Relaxed structures from a DFT study of these cases:
- the reaction Et2S → C4H9S* + H* (by C-H scission; Et2S = diethyl sulfide) on bare Cu(111)
- the reaction Et2S → C2H5S* + C2H5* (Et2S = diethyl sulfide) on bare Cu(111)
- diethyl sulfide adsorbed on bare Cu(111)

They can include metastable forms and reference structures, such as a clean host or a free molecule. Learned potentials proposed many of the starting structures, and made any amorphous part.

A slab (C4Cu64H10S), relaxed in r2SCAN+rVV10 with the first 32 atoms held:
79
Lattice="10.07 0 0 -5.035 8.7209 0 0 0 25" pbc="T T F"
Cu 0 1.454 6
Cu 2.518 1.454 6
Cu 5.035 1.454 6
Cu 7.552 1.454 6
Cu -1.259 3.634 6
Cu 1.259 3.634 6
Cu 3.776 3.634 6
Cu 6.294 3.634 6
Cu -2.518 5.814 6
Cu 0 5.814 6
Cu 2.518 5.814 6
Cu 5.035 5.814 6
Cu -3.776 7.994 6
Cu -1.259 7.994 6
Cu 1.259 7.994 6
Cu 3.776 7.994 6
Cu 1.259 0.727 8.056
Cu 3.776 0.727 8.056
Cu 6.294 0.727 8.056
Cu 8.811 0.727 8.056
Cu 0 2.907 8.056
Cu 2.518 2.907 8.056
Cu 5.035 2.907 8.056
Cu 7.552 2.907 8.056
Cu -1.259 5.087 8.056
Cu 1.259 5.087 8.056
Cu 3.776 5.087 8.056
Cu 6.294 5.087 8.056
Cu -2.518 7.267 8.056
Cu 0 7.267 8.056
Cu 2.518 7.267 8.056
Cu 5.035 7.267 8.056
Cu -0.003 0.005 10.091
Cu 2.509 0.004 10.096
Cu 5.024 0.003 10.095
Cu 7.544 0.004 10.095
Cu 1.253 2.181 10.091
Cu 3.767 2.184 10.094
Cu 6.286 2.186 10.099
Cu 8.805 2.184 10.1
Cu -0.007 4.366 10.097
Cu 2.509 4.383 10.129
Cu 5.028 4.365 10.098
Cu 7.545 4.365 10.1
Cu -1.267 6.547 10.099
Cu 1.261 6.539 10.125
Cu 3.753 6.536 10.128
Cu 6.287 6.547 10.095
Cu -0.007 1.458 12.143
Cu 2.507 1.454 12.134
Cu 5.024 1.46 12.138
Cu 7.545 1.466 12.141
Cu -1.272 3.634 12.143
Cu 1.235 3.614 12.113
Cu 3.782 3.623 12.12
Cu 6.29 3.637 12.138
Cu -2.53 5.82 12.144
Cu -0.04 5.81 12.124
Cu 5.049 5.817 12.124
Cu -3.783 8.001 12.137
Cu -1.271 8.001 12.137
Cu 1.242 8.031 12.117
Cu 3.779 8.024 12.109
Cu 2.518 5.813 12.27
H 3.902 3.705 14.535
S 2.049 6.086 14.502
H 3.447 7.942 14.709
H 1.384 3.877 14.848
H 4.336 6.484 15.127
C 3.399 7.019 15.296
C 2.086 4.499 15.412
C 3.443 3.838 15.522
H 3.334 2.847 15.969
H 4.134 4.415 16.139
H 1.645 4.692 16.392
C 3.136 7.308 16.761
H 2.198 7.85 16.889
H 3.945 7.922 17.162
H 3.09 6.393 17.354

A slab (C4Cu64H10S), relaxed in r2SCAN+rVV10 with the first 32 atoms held:
79
Lattice="10.07 0 0 -5.035 8.7209 0 0 0 25" pbc="T T F"
Cu 0 1.454 6
Cu 2.518 1.454 6
Cu 5.035 1.454 6
Cu 7.552 1.454 6
Cu -1.259 3.634 6
Cu 1.259 3.634 6
Cu 3.776 3.634 6
Cu 6.294 3.634 6
Cu -2.518 5.814 6
Cu 0 5.814 6
Cu 2.518 5.814 6
Cu 5.035 5.814 6
Cu -3.776 7.994 6
Cu -1.259 7.994 6
Cu 1.259 7.994 6
Cu 3.776 7.994 6
Cu 1.259 0.727 8.056
Cu 3.776 0.727 8.056
Cu 6.294 0.727 8.056
Cu 8.811 0.727 8.056
Cu 0 2.907 8.056
Cu 2.518 2.907 8.056
Cu 5.035 2.907 8.056
Cu 7.552 2.907 8.056
Cu -1.259 5.087 8.056
Cu 1.259 5.087 8.056
Cu 3.776 5.087 8.056
Cu 6.294 5.087 8.056
Cu -2.518 7.267 8.056
Cu 0 7.267 8.056
Cu 2.518 7.267 8.056
Cu 5.035 7.267 8.056
Cu 2.515 0.003 10.094
Cu 7.544 0.004 10.096
Cu 10.061 0.004 10.1
Cu -1.262 2.185 10.101
Cu 1.249 2.187 10.1
Cu 3.767 2.199 10.112
Cu 6.288 2.198 10.114
Cu -0.006 4.367 10.093
Cu 2.523 4.356 10.127
Cu 5.029 4.357 10.127
Cu 7.53 4.357 10.127
Cu -3.776 6.545 10.088
Cu -1.262 6.542 10.093
Cu 1.25 6.541 10.093
Cu 3.761 6.546 10.088
Cu -0.008 8.716 10.08
Cu 2.494 1.447 12.128
Cu 5.026 1.408 12.081
Cu 7.554 1.446 12.131
Cu -0.01 1.457 12.144
Cu -1.25 3.641 12.143
Cu 1.231 3.639 12.142
Cu -2.516 5.839 12.127
Cu -0.01 5.821 12.14
Cu 2.498 5.84 12.131
Cu 5.024 5.879 12.081
Cu -3.781 8.012 12.141
Cu -1.27 7.994 12.137
Cu 1.252 7.993 12.137
Cu 3.762 8.01 12.141
Cu 3.721 3.644 12.228
Cu 6.328 3.641 12.228
S 5.023 3.643 14.118
H 4.612 1.401 14.713
H 5.427 5.888 14.705
H 7.09 1.638 14.914
H 2.955 5.647 14.913
C 5.051 2.226 15.282
C 4.993 5.063 15.279
C 6.449 1.898 15.76
C 3.596 5.386 15.76
H 4.367 2.481 16.095
H 5.682 4.812 16.089
H 6.908 2.735 16.291
H 3.138 4.547 16.287
H 6.416 1.041 16.437
H 3.628 6.24 16.439

A slab (C4Cu64H10S), relaxed in r2SCAN+rVV10 with the first 32 atoms held:
79
Lattice="10.07 0 0 -5.035 8.7209 0 0 0 25" pbc="T T F"
Cu 0 1.454 6
Cu 2.518 1.454 6
Cu 5.035 1.454 6
Cu 7.552 1.454 6
Cu -1.259 3.634 6
Cu 1.259 3.634 6
Cu 3.776 3.634 6
Cu 6.294 3.634 6
Cu -2.518 5.814 6
Cu 0 5.814 6
Cu 2.518 5.814 6
Cu 5.035 5.814 6
Cu -3.776 7.994 6
Cu -1.259 7.994 6
Cu 1.259 7.994 6
Cu 3.776 7.994 6
Cu 1.259 0.727 8.056
Cu 3.776 0.727 8.056
Cu 6.294 0.727 8.056
Cu 8.811 0.727 8.056
Cu 0 2.907 8.056
Cu 2.518 2.907 8.056
Cu 5.035 2.907 8.056
Cu 7.552 2.907 8.056
Cu -1.259 5.087 8.056
Cu 1.259 5.087 8.056
Cu 3.776 5.087 8.056
Cu 6.294 5.087 8.056
Cu -2.518 7.267 8.056
Cu 0 7.267 8.056
Cu 2.518 7.267 8.056
Cu 5.035 7.267 8.056
Cu 2.508 0.002 10.095
Cu 5.027 0.003 10.096
Cu 7.548 0.004 10.091
Cu 10.062 0.003 10.093
Cu 1.249 2.184 10.092
Cu 3.767 2.187 10.097
Cu 6.287 2.185 10.099
Cu 8.806 2.183 10.088
Cu -0.008 4.384 10.129
Cu 2.511 4.366 10.098
Cu 5.028 4.366 10.099
Cu 7.543 4.367 10.094
Cu -1.253 6.537 10.132
Cu 1.235 6.534 10.132
Cu 3.769 6.547 10.094
Cu 6.285 6.547 10.097
Cu -0.013 1.453 12.126
Cu 2.508 1.458 12.133
Cu 5.025 1.468 12.131
Cu 7.546 1.46 12.134
Cu -1.286 3.62 12.109
Cu 1.264 3.624 12.116
Cu 3.772 3.638 12.138
Cu 6.279 3.636 12.142
Cu -2.556 5.811 12.123
Cu 2.533 5.817 12.127
Cu 5.024 5.82 12.143
Cu -3.79 8.002 12.134
Cu -1.277 8.025 12.122
Cu 1.259 8.019 12.112
Cu 3.77 8 12.135
Cu 0.002 5.814 12.3
H 1.162 3.348 14.429
H 1.144 8.556 14.477
S -0.348 5.977 14.578
H -1.302 3.847 14.787
H 2.004 6.24 15.045
C 0.739 3.498 15.43
C -0.518 4.338 15.373
C 1.092 6.64 15.494
C 1.084 8.154 15.495
H 0.505 2.509 15.833
H 1.956 8.527 16.038
H 0.179 8.551 15.957
H 1.511 3.948 16.056
H -0.918 4.534 16.371
H 0.997 6.249 16.51

A slab (C4Cu64H10S), relaxed in r2SCAN+rVV10 with the first 32 atoms held:
79
Lattice="10.07 0 0 -5.035 8.7209 0 0 0 25" pbc="T T F"
Cu 0 1.454 6
Cu 2.518 1.454 6
Cu 5.035 1.454 6
Cu 7.552 1.454 6
Cu -1.259 3.634 6
Cu 1.259 3.634 6
Cu 3.776 3.634 6
Cu 6.294 3.634 6
Cu -2.518 5.814 6
Cu 0 5.814 6
Cu 2.518 5.814 6
Cu 5.035 5.814 6
Cu -3.776 7.994 6
Cu -1.259 7.994 6
Cu 1.259 7.994 6
Cu 3.776 7.994 6
Cu 1.259 0.727 8.056
Cu 3.776 0.727 8.056
Cu 6.294 0.727 8.056
Cu 8.811 0.727 8.056
Cu 0 2.907 8.056
Cu 2.518 2.907 8.056
Cu 5.035 2.907 8.056
Cu 7.552 2.907 8.056
Cu -1.259 5.087 8.056
Cu 1.259 5.087 8.056
Cu 3.776 5.087 8.056
Cu 6.294 5.087 8.056
Cu -2.518 7.267 8.056
Cu 0 7.267 8.056
Cu 2.518 7.267 8.056
Cu 5.035 7.267 8.056
Cu 2.507 0.005 10.091
Cu 5.026 0.005 10.094
Cu 7.548 0.002 10.09
Cu 10.062 0.002 10.092
Cu -1.261 2.183 10.088
Cu 1.25 2.188 10.094
Cu 3.764 2.187 10.095
Cu 6.287 2.185 10.095
Cu -0.003 4.387 10.134
Cu 2.507 4.365 10.101
Cu 5.026 4.368 10.097
Cu 7.544 4.366 10.094
Cu -1.25 6.537 10.135
Cu 1.236 6.533 10.137
Cu 3.765 6.544 10.096
Cu 6.283 6.547 10.093
Cu -0.006 1.451 12.127
Cu 2.508 1.461 12.141
Cu 5.025 1.468 12.127
Cu 7.542 1.46 12.121
Cu -1.278 3.625 12.109
Cu 1.262 3.623 12.131
Cu 3.771 3.637 12.143
Cu 6.276 3.639 12.129
Cu -2.554 5.819 12.116
Cu 2.527 5.818 12.132
Cu 5.023 5.819 12.141
Cu -3.786 8.001 12.138
Cu -1.281 8.026 12.114
Cu 1.259 8.016 12.111
Cu 3.772 8 12.128
Cu -0.019 5.823 12.336
H -1.271 3.12 14.437
H 1.655 8.254 14.453
H -2.375 5.398 14.694
S 0.006 5.804 14.691
H -0.887 8.046 14.654
C -1.547 5.078 15.335
C -0.195 7.514 15.316
C -1.46 3.57 15.419
C 1.139 8.222 15.42
H 6.014 0.537 15.728
H 7.659 3.167 15.773
H -0.662 3.251 16.092
H 1.799 7.733 16.137
H -1.684 5.514 16.326
H -0.661 7.415 16.299

A slab (C4Cu64H10S), relaxed in r2SCAN+rVV10 with the first 32 atoms held:
79
Lattice="10.07 0 0 -5.035 8.7209 0 0 0 25" pbc="T T F"
Cu 0 1.454 6
Cu 2.518 1.454 6
Cu 5.035 1.454 6
Cu 7.552 1.454 6
Cu -1.259 3.634 6
Cu 1.259 3.634 6
Cu 3.776 3.634 6
Cu 6.294 3.634 6
Cu -2.518 5.814 6
Cu 0 5.814 6
Cu 2.518 5.814 6
Cu 5.035 5.814 6
Cu -3.776 7.994 6
Cu -1.259 7.994 6
Cu 1.259 7.994 6
Cu 3.776 7.994 6
Cu 1.259 0.727 8.056
Cu 3.776 0.727 8.056
Cu 6.294 0.727 8.056
Cu 8.811 0.727 8.056
Cu 0 2.907 8.056
Cu 2.518 2.907 8.056
Cu 5.035 2.907 8.056
Cu 7.552 2.907 8.056
Cu -1.259 5.087 8.056
Cu 1.259 5.087 8.056
Cu 3.776 5.087 8.056
Cu 6.294 5.087 8.056
Cu -2.518 7.267 8.056
Cu 0 7.267 8.056
Cu 2.518 7.267 8.056
Cu 5.035 7.267 8.056
Cu 2.507 0.004 10.096
Cu 5.026 0.003 10.101
Cu 7.547 0.003 10.093
Cu 10.062 0.003 10.096
Cu 1.25 2.183 10.093
Cu 3.767 2.184 10.099
Cu 6.286 2.185 10.099
Cu 8.805 2.182 10.093
Cu -0.007 4.383 10.127
Cu 2.51 4.364 10.095
Cu 5.026 4.366 10.099
Cu 7.544 4.364 10.095
Cu -1.253 6.538 10.129
Cu 1.236 6.538 10.127
Cu 3.771 6.548 10.091
Cu 6.284 6.548 10.092
Cu -0.008 1.454 12.131
Cu 2.507 1.459 12.143
Cu 5.025 1.466 12.138
Cu 7.543 1.458 12.137
Cu -1.282 3.622 12.116
Cu 1.265 3.619 12.12
Cu 3.772 3.637 12.14
Cu 6.278 3.637 12.138
Cu -2.556 5.815 12.115
Cu 2.534 5.817 12.11
Cu 5.025 5.82 12.141
Cu -3.789 8 12.139
Cu -1.284 8.023 12.125
Cu 1.263 8.022 12.12
Cu 3.77 8.001 12.137
Cu -0.011 5.807 12.277
H -1.002 3.364 14.503
S -0.012 6.219 14.539
H 2.305 6.01 14.728
H -2.231 5.566 14.85
H 1.543 4.464 15.072
C 1.499 5.532 15.294
C -1.332 5.302 15.416
C -1.153 3.802 15.496
H 8.019 3.346 15.92
H -0.304 3.521 16.12
H -1.419 5.756 16.406
C 1.608 5.836 16.775
H 1.569 6.91 16.958
H 2.559 5.457 17.155
H 0.81 5.36 17.347

A slab (C4Cu64H10S), relaxed in r2SCAN+rVV10 with the first 32 atoms held:
79
Lattice="10.07 0 0 -5.035 8.7209 0 0 0 25" pbc="T T F"
Cu 0 1.454 6
Cu 2.518 1.454 6
Cu 5.035 1.454 6
Cu 7.552 1.454 6
Cu -1.259 3.634 6
Cu 1.259 3.634 6
Cu 3.776 3.634 6
Cu 6.294 3.634 6
Cu -2.518 5.814 6
Cu 0 5.814 6
Cu 2.518 5.814 6
Cu 5.035 5.814 6
Cu -3.776 7.994 6
Cu -1.259 7.994 6
Cu 1.259 7.994 6
Cu 3.776 7.994 6
Cu 1.259 0.727 8.056
Cu 3.776 0.727 8.056
Cu 6.294 0.727 8.056
Cu 8.811 0.727 8.056
Cu 0 2.907 8.056
Cu 2.518 2.907 8.056
Cu 5.035 2.907 8.056
Cu 7.552 2.907 8.056
Cu -1.259 5.087 8.056
Cu 1.259 5.087 8.056
Cu 3.776 5.087 8.056
Cu 6.294 5.087 8.056
Cu -2.518 7.267 8.056
Cu 0 7.267 8.056
Cu 2.518 7.267 8.056
Cu 5.035 7.267 8.056
Cu 2.507 0.003 10.085
Cu 10.05 0.016 10.139
Cu 1.258 2.184 10.085
Cu 3.765 2.184 10.085
Cu 6.281 2.185 10.088
Cu 8.808 2.183 10.086
Cu -2.506 4.356 10.118
Cu 0 4.365 10.091
Cu 2.495 4.365 10.124
Cu 5.022 4.37 10.089
Cu -1.267 6.547 10.093
Cu 1.271 6.547 10.132
Cu 3.75 6.544 10.14
Cu 6.282 6.545 10.089
Cu 0.008 8.717 10.117
Cu 2.515 8.716 10.112
Cu 2.525 1.444 12.12
Cu 5.013 1.481 12.131
Cu 7.525 1.511 12.085
Cu 3.786 3.605 12.116
Cu 6.284 3.648 12.134
Cu -2.529 5.822 12.137
Cu -0.048 5.827 12.096
Cu 5.056 5.808 12.115
Cu -3.767 7.999 12.129
Cu -1.289 8.001 12.133
Cu 0.003 1.481 12.179
Cu -1.272 3.646 12.193
Cu 1.235 3.607 12.18
Cu 2.506 5.705 12.233
Cu 1.195 8.047 12.178
Cu 3.824 8.036 12.193
H -0.023 2.92 13.143
S 2.449 7.712 14.021
C 2.326 5.947 14.237
H 1.31 5.705 14.561
H 4.389 5.633 14.829
H 4.929 0.13 15.065
H 3.317 4.265 15.122
C 3.381 5.356 15.152
H 7.279 0.976 15.262
C 1.992 8.667 15.531
C 0.53 8.502 15.883
H 0.284 7.457 16.081
H 3.255 5.67 16.196
H 2.665 8.337 16.325
H 5.326 0.359 16.779

A slab (C4Cu64H10S), relaxed in r2SCAN+rVV10 with the first 32 atoms held:
79
Lattice="10.07 0 0 -5.035 8.7209 0 0 0 25" pbc="T T F"
Cu 0 1.454 6
Cu 2.518 1.454 6
Cu 5.035 1.454 6
Cu 7.552 1.454 6
Cu -1.259 3.634 6
Cu 1.259 3.634 6
Cu 3.776 3.634 6
Cu 6.294 3.634 6
Cu -2.518 5.814 6
Cu 0 5.814 6
Cu 2.518 5.814 6
Cu 5.035 5.814 6
Cu -3.776 7.994 6
Cu -1.259 7.994 6
Cu 1.259 7.994 6
Cu 3.776 7.994 6
Cu 1.259 0.727 8.056
Cu 3.776 0.727 8.056
Cu 6.294 0.727 8.056
Cu 8.811 0.727 8.056
Cu 0 2.907 8.056
Cu 2.518 2.907 8.056
Cu 5.035 2.907 8.056
Cu 7.552 2.907 8.056
Cu -1.259 5.087 8.056
Cu 1.259 5.087 8.056
Cu 3.776 5.087 8.056
Cu 6.294 5.087 8.056
Cu -2.518 7.267 8.056
Cu 0 7.267 8.056
Cu 2.518 7.267 8.056
Cu 5.035 7.267 8.056
Cu 2.511 0.033 10.128
Cu 5.031 0 10.087
Cu 7.547 0.021 10.123
Cu 1.255 2.184 10.091
Cu 3.774 2.185 10.096
Cu 6.294 2.191 10.111
Cu 8.792 2.178 10.097
Cu 0.009 4.349 10.11
Cu 5.026 4.344 10.147
Cu 2.514 4.359 10.098
Cu 7.531 4.365 10.097
Cu -1.267 6.541 10.078
Cu 1.251 6.542 10.081
Cu 3.773 6.542 10.08
Cu 6.288 6.543 10.084
Cu 5.028 8.719 10.087
Cu -0.017 1.43 12.087
Cu 5.02 1.409 12.083
Cu -1.251 3.65 12.096
Cu -2.523 5.843 12.11
Cu -0.011 5.814 12.12
Cu 2.508 5.839 12.094
Cu 5.023 5.837 12.119
Cu -3.783 8 12.121
Cu -1.269 7.985 12.114
Cu 1.242 7.964 12.12
Cu 3.779 7.98 12.128
Cu 7.567 1.42 12.222
Cu 2.508 1.497 12.216
Cu 1.236 3.623 12.178
Cu 3.746 3.624 12.178
Cu 6.28 3.68 12.212
C 2.583 2.844 13.941
S 6.673 2.421 14.036
H 1.675 3.411 14.213
H 3.405 3.543 14.188
H -1.571 3.928 14.57
H 1.911 0.901 14.731
H -0.572 1.631 14.734
H 3.658 1.127 14.767
C 2.701 1.639 14.89
C 7.998 3.129 15.125
C -1.095 2.072 15.59
H 2.634 1.974 15.932
H 7.461 3.584 15.959
H 8.467 1.268 16.124
H -0.351 2.517 16.257
